Relaxed crystal structures

SnP2S6 (R3), relaxed in rev-vdW-DF2:
{"group": "R3", "cell": {"a": 6.034, "c": 19.345}, "sites": [["Sn", "3a", 0, 0, 0], ["P", "3a", 0, 0, 0.2745], ["P", "3a", 0, 0, 0.3903], ["S", "9b", 0.0079, 0.3402, 0.0856], ["S", "9b", 0.0092, 0.672, 0.9133]]}

SnP2Se6 (R3), relaxed in rev-vdW-DF2:
{"group": "R3", "cell": {"a": 6.375, "c": 19.794}, "sites": [["Sn", "3a", 0, 0, 0], ["P", "3a", 0, 0, 0.2736], ["P", "3a", 0, 0, 0.3882], ["Se", "9b", -0.0042, 0.3379, 0.0867], ["Se", "9b", -0.002, 0.6667, 0.9104]]}

SnS2 (P63mc), relaxed in rev-vdW-DF2:
{"group": "P6_3mc", "cell": {"a": 3.687, "c": 11.792}, "sites": [["Sn", "2b", "1/3", "2/3", 0], ["S", "2a", 0, 0, 0.1258], ["S", "2b", "1/3", "2/3", 0.3744]]}

SnP2Se3S3 (R3), relaxed in rev-vdW-DF2:
{"group": "R3", "cell": {"a": 6.22, "c": 19.676}, "sites": [["Sn", "3a", 0, 0, 0], ["P", "3a", 0, 0, 0.2775], ["P", "3a", 0, 0, 0.392], ["Se", "9b", -0.0144, 0.3316, 0.0892], ["S", "9b", 0.0236, 0.6816, 0.9156]]}

SnP2Se2S4 (P1), relaxed in rev-vdW-DF2:
{"group": "P1", "cell": {"a": 6.155, "b": 6.155, "c": 7.441, "alpha": 114.72, "beta": 90.06, "gamma": 119.94}, "sites": [["Sn", "1a", 0, 0, 0], ["P", "1a", 0.283, 0.5459, 0.823], ["P", "1a", 0.3987, 0.7896, 0.1683], ["Se", "1a", 0.0846, 0.514, 0.2664], ["S", "1a", 0.7436, 0.8419, 0.255], ["S", "1a", 0.4203, 0.1626, 0.2512], ["Se", "1a", 0.904, 0.4821, 0.73], ["S", "1a", 0.2447, 0.1654, 0.7437], ["S", "1a", 0.5739, 0.808, 0.7387]]}
